Relaxed crystal structures

IrSn (P63/mmc), relaxed in r2SCAN+rVV10:
{"group": "P6_3/mmc", "cell": {"a": 3.978, "c": 5.622}, "sites": [["Ir", "2a", 0, 0, 0], ["Sn", "2c", "1/3", "2/3", 0.25]]}

PtSn (P63/mmc), relaxed in r2SCAN+rVV10:
{"group": "P6_3/mmc", "cell": {"a": 4.124, "c": 5.461}, "sites": [["Pt", "2a", 0, 0, 0], ["Sn", "2c", "1/3", "2/3", 0.25]]}

Ta3Sn (Pm-3n), relaxed in r2SCAN+rVV10:
{"group": "Pm-3n", "cell": {"a": 5.277}, "sites": [["Sn", "2a", 0, 0, 0], ["Ta", "6c", 0.25, 0, 0.5]]}

Ta3Sn (Pm-3n), relaxed in PBEsol:
{"group": "Pm-3n", "cell": {"a": 5.26}, "sites": [["Sn", "2a", 0, 0, 0], ["Ta", "6c", 0.25, 0, 0.5]]}

Ta5Sn2Si (I4/mcm), relaxed in r2SCAN+rVV10:
{"group": "I4/mcm", "cell": {"a": 10.503, "c": 5.135}, "sites": [["Ta", "4b", 0, 0.5, 0.25], ["Ta", "16k", 0.0693, 0.2125, 0], ["Si", "4a", 0, 0, 0.25], ["Sn", "8h", 0.1695, 0.6695, 0]]}

Ta5GaSn2 (I4/mcm), relaxed in r2SCAN+rVV10:
{"group": "I4/mcm", "cell": {"a": 10.548, "c": 5.162}, "sites": [["Ta", "4b", 0, 0.5, 0.25], ["Ta", "16k", 0.0711, 0.2185, 0], ["Ga", "4a", 0, 0, 0.25], ["Sn", "8h", 0.1687, 0.6687, 0]]}

Nb5GaSn2 (I4/mcm), relaxed in r2SCAN+rVV10:
{"group": "I4/mcm", "cell": {"a": 10.652, "c": 5.144}, "sites": [["Nb", "4b", 0, 0.5, 0.25], ["Nb", "16k", 0.0712, 0.2172, 0], ["Ga", "4a", 0, 0, 0.25], ["Sn", "8h", 0.1685, 0.6685, 0]]}

Nb4MoGaSn2 (I4/mcm), relaxed in r2SCAN+rVV10:
{"group": "I4/mcm", "cell": {"a": 10.551, "c": 5.142}, "sites": [["Mo", "4b", 0, 0.5, 0.25], ["Nb", "16k", 0.0728, 0.2199, 0], ["Ga", "4a", 0, 0, 0.25], ["Sn", "8h", 0.1661, 0.6661, 0]]}

Nb5AlSn2 (I4/mcm), relaxed in r2SCAN+rVV10:
{"group": "I4/mcm", "cell": {"a": 10.669, "c": 5.16}, "sites": [["Nb", "4b", 0, 0.5, 0.25], ["Nb", "16k", 0.0716, 0.2177, 0], ["Al", "4a", 0, 0, 0.25], ["Sn", "8h", 0.1683, 0.6683, 0]]}

Ta5Sn2Ge (I4/mcm), relaxed in r2SCAN:
{"group": "I4/mcm", "cell": {"a": 10.551, "c": 5.195}, "sites": [["Ta", "4b", 0, 0.5, 0.25], ["Ta", "16k", 0.07, 0.2194, 0], ["Ge", "4a", 0, 0, 0.25], ["Sn", "8h", 0.1699, 0.6699, 0]]}

Ta5Sn2Ge (I4/mcm), relaxed in r2SCAN+rVV10:
{"group": "I4/mcm", "cell": {"a": 10.526, "c": 5.18}, "sites": [["Ta", "4b", 0, 0.5, 0.25], ["Ta", "16k", 0.0701, 0.2193, 0], ["Ge", "4a", 0, 0, 0.25], ["Sn", "8h", 0.1699, 0.6699, 0]]}

Ta5Sn2Ge (I4/mcm), relaxed in r2SCAN+rVV10:
{"group": "I4/mcm", "cell": {"a": 6.879, "c": 12.42}, "sites": [["Ta", "4c", 0, 0, 0], ["Ta", "16l", 0.1569, 0.6569, 0.1662], ["Ge", "4a", 0, 0, 0.25], ["Sn", "8h", 0.3575, 0.8575, 0]]}

Ta5Sn2Ge (Cmcm), relaxed in r2SCAN+rVV10:
{"group": "Cmcm", "cell": {"a": 13.896, "b": 7.946, "c": 5.325}, "sites": [["Ta", "8e", 0.3455, 0, 0], ["Ta", "4c", 0, 0.2515, 0.25], ["Ta", "8g", 0.0977, 0.8843, 0.25], ["Ge", "4c", 0, 0.6018, 0.25], ["Sn", "8g", 0.2985, 0.6933, 0.25]]}
